Relaxed structures: Pmn21 Cu2CdSiSe4(010) on I4/mmm Sr4P2O(110)

2 cells of Cu2CdSiSe4(010) on 2 of Sr4P2O(110), with [001] along [1-10]; the film is strained by +3.5% and −0.2% in the plane and −1.2% along its normal. The learned potential PET-MAD placed the film on the substrate, for up to three pairs of terminations. DFT then relaxed up to 6 Å on each side of the interface, with the rest of the substrate held and the rest of the film rigid, and the same atoms of each slab alone.

The interface (16 Cd, 32 Cu, 14 O, 28 P, 64 Se, 16 Si and 56 Sr atoms), relaxed in r2SCAN+rVV10:
226
Lattice="6.7825 0 0 0 15.9474 0 0 0 64" pbc="T T F"
Sr 1.264 7.965 7.044
Sr 4.655 15.939 7.044
O 3.233 7.956 8.338
O 6.625 15.93 8.338
P 3.565 2.25 8.647
P 0.173 10.224 8.647
Sr 0.074 2.724 8.672
Sr 3.473 5.25 8.674
P 0.169 5.714 8.655
Sr 3.466 10.697 8.672
Sr 0.082 13.224 8.674
P 3.56 13.688 8.655
Sr 1.862 -0.001 9.826
Sr 5.254 7.973 9.826
Sr 1.859 7.972 10.301
Sr 5.25 15.945 10.301
O 3.376 -0.001 11.789
P 0.07 2.173 11.843
Sr 3.347 2.754 11.844
Sr 6.74 5.218 11.844
P 3.462 5.798 11.847
O 6.767 7.972 11.789
P 3.461 10.146 11.843
Sr 6.739 10.728 11.844
Sr 3.349 13.191 11.844
P 0.071 13.771 11.847
Sr 1.696 0 13.487
Sr 5.087 0 13.487
Sr 1.696 7.974 13.487
Sr 5.087 7.974 13.487
O 0 0 15.183
P 3.391 2.155 15.183
Sr 0 2.791 15.183
Sr 3.391 5.183 15.183
P 0 5.819 15.183
O 3.391 7.974 15.183
P 0 10.129 15.183
Sr 3.391 10.765 15.183
Sr 0 13.156 15.183
P 3.391 13.793 15.183
Sr 1.696 0 16.878
Sr 5.087 0 16.878
Sr 1.696 7.974 16.878
Sr 5.087 7.974 16.878
O 3.391 0 18.574
P 0 2.155 18.574
Sr 3.391 2.791 18.574
Sr 0 5.183 18.574
P 3.391 5.819 18.574
O 0 7.974 18.574
P 3.391 10.129 18.574
Sr 0 10.765 18.574
Sr 3.391 13.156 18.574
P 0 13.793 18.574
Sr 1.696 0 20.27
Sr 5.087 0 20.27
Sr 1.696 7.974 20.27
Sr 5.087 7.974 20.27
O 0 0 21.965
P 3.391 2.155 21.965
Sr 0 2.791 21.965
Sr 3.391 5.183 21.965
P 0 5.819 21.965
O 3.391 7.974 21.965
P 0 10.129 21.965
Sr 3.391 10.765 21.965
Sr 0 13.156 21.965
P 3.391 13.793 21.965
Sr 1.696 0 23.661
Sr 5.087 0 23.661
Sr 1.696 7.974 23.661
Sr 5.087 7.974 23.661
P 0.062 2.148 25.302
Sr 3.337 2.752 25.335
Sr 6.734 5.201 25.328
P 3.462 5.809 25.286
P 3.46 10.136 25.287
Sr 6.737 10.744 25.331
Sr 3.339 13.194 25.333
P 0.062 13.797 25.302
O 6.765 7.972 25.36
O 3.368 15.944 25.37
Sr 5.238 -0.001 26.878
Sr 1.861 7.969 26.852
Sr 5.266 7.972 27.334
Sr 1.847 15.943 27.335
P 0.211 5.696 28.441
P 0.213 10.246 28.443
P 3.559 2.26 28.516
Sr 3.452 5.253 28.482
Sr 3.446 10.69 28.48
P 3.561 13.681 28.516
Sr 0.071 2.686 28.6
Sr 0.067 13.256 28.602
O 3.254 7.967 28.792
O 6.633 15.943 28.79
Sr 1.265 7.968 30.116
Sr 4.644 15.944 30.153
Se 6.352 14.073 32.248
Se 6.353 1.85 32.254
Se 6.269 6.175 32.336
Se 6.268 9.747 32.337
Cu 4.092 1.946 32.917
Cu 4.091 13.968 32.906
Cu 4.036 6.074 33.047
Cu 4.034 9.843 33.047
Se 2.626 7.958 33.13
Se 2.775 15.931 33.064
Si 0.409 15.934 33.342
Cd 0.397 4.026 33.617
Se 3.1 3.974 33.599
Si 0.264 7.961 33.555
Cd 0.396 11.899 33.613
Se 3.098 11.943 33.601
Cd 3.86 7.961 35.609
Cd 3.873 15.934 35.573
Se 6.582 15.933 35.567
Si 3.783 3.971 35.815
Se 6.542 7.961 35.772
Si 3.783 11.948 35.815
Se 6.098 3.95 36.023
Se 6.098 11.968 36.021
Cu 0.477 1.954 36.788
Cu 0.482 5.915 36.81
Cu 0.486 10.005 36.811
Cu 0.473 13.964 36.788
Se 2.9 2.15 36.897
Se 2.896 5.796 36.892
Se 2.9 10.124 36.897
Se 2.896 13.77 36.892
Se 6.29 1.809 39.02
Se 6.288 6.136 39.02
Se 6.29 9.783 39.02
Se 6.288 14.11 39.02
Cu 3.862 1.993 39.131
Cu 3.859 5.952 39.125
Cu 3.862 9.967 39.131
Cu 3.859 13.925 39.125
Se 2.715 7.959 39.898
Se 2.715 15.932 39.898
Si 0.397 7.959 40.114
Si 0.397 15.933 40.114
Cd 0.459 3.973 40.303
Se 3.146 3.972 40.29
Cd 0.459 11.947 40.303
Se 3.146 11.946 40.29
Cd 3.852 7.961 42.307
Se 6.538 7.962 42.32
Cd 3.852 15.934 42.307
Se 6.538 15.936 42.32
Si 3.788 3.973 42.496
Si 3.788 11.947 42.496
Se 6.105 3.972 42.712
Se 6.105 11.945 42.712
Cu 0.474 1.968 43.484
Cu 0.465 5.979 43.479
Cu 0.474 9.942 43.484
Cu 0.465 13.953 43.479
Se 2.9 2.15 43.593
Se 2.896 5.796 43.588
Se 2.9 10.124 43.593
Se 2.896 13.77 43.588
Se 6.29 1.809 45.716
Se 6.288 6.136 45.716
Se 6.29 9.783 45.716
Se 6.288 14.11 45.716
Cu 3.862 1.993 45.827
Cu 3.859 5.952 45.821
Cu 3.862 9.967 45.827
Cu 3.859 13.925 45.821
Se 2.715 7.959 46.593
Se 2.715 15.932 46.593
Si 0.397 7.959 46.81
Si 0.397 15.933 46.81
Cd 0.459 3.973 46.999
Se 3.146 3.972 46.986
Cd 0.459 11.947 46.999
Se 3.146 11.946 46.986
Cd 3.852 7.961 49.002
Se 6.538 7.962 49.016
Cd 3.852 15.934 49.002
Se 6.538 15.936 49.016
Si 3.788 3.973 49.192
Si 3.788 11.947 49.192
Se 6.105 3.972 49.408
Se 6.105 11.945 49.408
Cu 0.474 1.968 50.18
Cu 0.465 5.979 50.175
Cu 0.474 9.942 50.18
Cu 0.465 13.953 50.175
Se 2.9 2.15 50.288
Se 2.896 5.796 50.284
Se 2.9 10.124 50.288
Se 2.896 13.77 50.284
Se 6.29 1.809 52.412
Se 6.288 6.136 52.412
Se 6.29 9.783 52.412
Se 6.288 14.11 52.412
Cu 3.862 1.993 52.523
Cu 3.859 5.952 52.517
Cu 3.862 9.967 52.523
Cu 3.859 13.925 52.517
Se 2.708 7.959 53.232
Se 2.708 15.933 53.232
Si 0.404 7.96 53.474
Si 0.404 15.934 53.474
Se 3.155 3.974 53.663
Se 3.155 11.948 53.663
Cd 0.456 3.973 53.766
Cd 0.456 11.947 53.766
Cd 3.77 7.967 55.671
Se 6.503 7.957 55.663
Cd 3.77 15.941 55.671
Se 6.503 15.93 55.663
Si 3.769 3.977 55.89
Si 3.769 11.951 55.89
Cu 0.723 2.062 56.209
Se 6.099 3.971 56.25
Cu 0.721 5.877 56.206
Cu 0.723 10.036 56.209
Se 6.099 11.945 56.25
Cu 0.721 13.851 56.206
Se 2.926 2.161 56.988
Se 2.926 5.795 56.981
Se 2.926 10.134 56.988
Se 2.926 13.769 56.981

The strained slab of Pmn21 Cu2CdSiSe4(010) alone (16 Cd, 32 Cu, 64 Se and 16 Si atoms), relaxed in r2SCAN+rVV10:
128
Lattice="6.7825 0 0 0 15.9474 0 0 0 38.4" pbc="T T F"
Se 6.301 1.808 6.869
Se 6.3 6.137 6.868
Se 6.3 9.782 6.869
Se 6.3 14.111 6.867
Cu 4.088 1.881 7.635
Cu 4.088 6.056 7.635
Se 2.691 7.956 7.611
Cu 4.087 9.855 7.635
Cu 4.088 14.029 7.634
Se 2.691 15.93 7.611
Si 0.35 7.959 7.968
Si 0.35 15.932 7.968
Cd 0.364 3.974 8.182
Se 3.092 3.969 8.172
Cd 0.364 11.947 8.182
Se 3.091 11.943 8.172
Cd 3.844 7.959 10.084
Cd 3.844 15.933 10.084
Se 6.546 7.959 10.194
Se 6.546 15.932 10.194
Si 3.781 3.971 10.368
Si 3.781 11.944 10.368
Se 6.086 3.97 10.61
Se 6.086 11.944 10.61
Cu 0.474 1.973 11.336
Cu 0.47 5.969 11.334
Cu 0.474 9.946 11.336
Cu 0.47 13.943 11.334
Se 2.892 2.148 11.443
Se 2.889 5.794 11.438
Se 2.892 10.122 11.443
Se 2.889 13.768 11.438
Se 6.283 1.807 13.567
Se 6.281 6.134 13.566
Se 6.283 9.781 13.567
Se 6.281 14.108 13.566
Cu 3.855 1.991 13.677
Cu 3.852 5.95 13.672
Cu 3.855 9.965 13.677
Cu 3.852 13.923 13.672
Se 2.708 7.957 14.444
Se 2.708 15.931 14.444
Si 0.39 7.957 14.661
Si 0.39 15.931 14.661
Cd 0.452 3.971 14.85
Se 3.138 3.97 14.837
Cd 0.452 11.945 14.85
Se 3.138 11.944 14.837
Cd 3.844 7.959 16.853
Se 6.53 7.96 16.866
Cd 3.844 15.933 16.853
Se 6.53 15.934 16.866
Si 3.78 3.971 17.043
Si 3.78 11.945 17.043
Se 6.098 3.97 17.259
Se 6.098 11.943 17.259
Cu 0.466 1.966 18.031
Cu 0.457 5.977 18.026
Cu 0.466 9.94 18.031
Cu 0.457 13.951 18.026
Se 2.892 2.148 18.139
Se 2.889 5.794 18.134
Se 2.892 10.122 18.139
Se 2.889 13.768 18.134
Se 6.283 1.807 20.263
Se 6.281 6.134 20.262
Se 6.283 9.781 20.263
Se 6.281 14.108 20.262
Cu 3.855 1.991 20.373
Cu 3.852 5.95 20.368
Cu 3.855 9.965 20.373
Cu 3.852 13.923 20.368
Se 2.708 7.957 21.14
Se 2.708 15.931 21.14
Si 0.39 7.957 21.357
Si 0.39 15.931 21.357
Cd 0.452 3.971 21.546
Se 3.138 3.97 21.533
Cd 0.452 11.945 21.546
Se 3.138 11.944 21.533
Cd 3.844 7.959 23.549
Cd 3.844 15.933 23.549
Se 6.53 7.96 23.562
Se 6.53 15.934 23.562
Si 3.78 3.971 23.739
Si 3.78 11.945 23.739
Se 6.098 3.97 23.955
Se 6.098 11.943 23.955
Cu 0.466 1.966 24.727
Cu 0.457 5.977 24.722
Cu 0.466 9.94 24.727
Cu 0.457 13.951 24.722
Se 2.892 2.148 24.835
Se 2.889 5.794 24.831
Se 2.892 10.122 24.835
Se 2.889 13.768 24.831
Se 6.283 1.807 26.959
Se 6.281 6.134 26.958
Se 6.283 9.781 26.959
Se 6.281 14.108 26.958
Cu 3.855 1.991 27.069
Cu 3.852 5.95 27.064
Cu 3.855 9.965 27.069
Cu 3.852 13.923 27.064
Se 2.7 7.957 27.779
Se 2.7 15.931 27.779
Si 0.397 7.958 28.021
Si 0.397 15.932 28.021
Se 3.148 3.972 28.209
Se 3.148 11.946 28.209
Cd 0.448 3.971 28.313
Cd 0.448 11.945 28.313
Cd 3.762 7.965 30.218
Se 6.495 7.955 30.209
Cd 3.762 15.939 30.218
Se 6.495 15.929 30.209
Si 3.762 3.975 30.437
Si 3.762 11.949 30.437
Cu 0.716 2.061 30.756
Se 6.092 3.97 30.796
Cu 0.714 5.875 30.753
Cu 0.716 10.034 30.756
Se 6.092 11.943 30.796
Cu 0.714 13.849 30.753
Se 2.919 2.159 31.534
Se 2.919 5.793 31.528
Se 2.919 10.132 31.534
Se 2.919 13.767 31.528
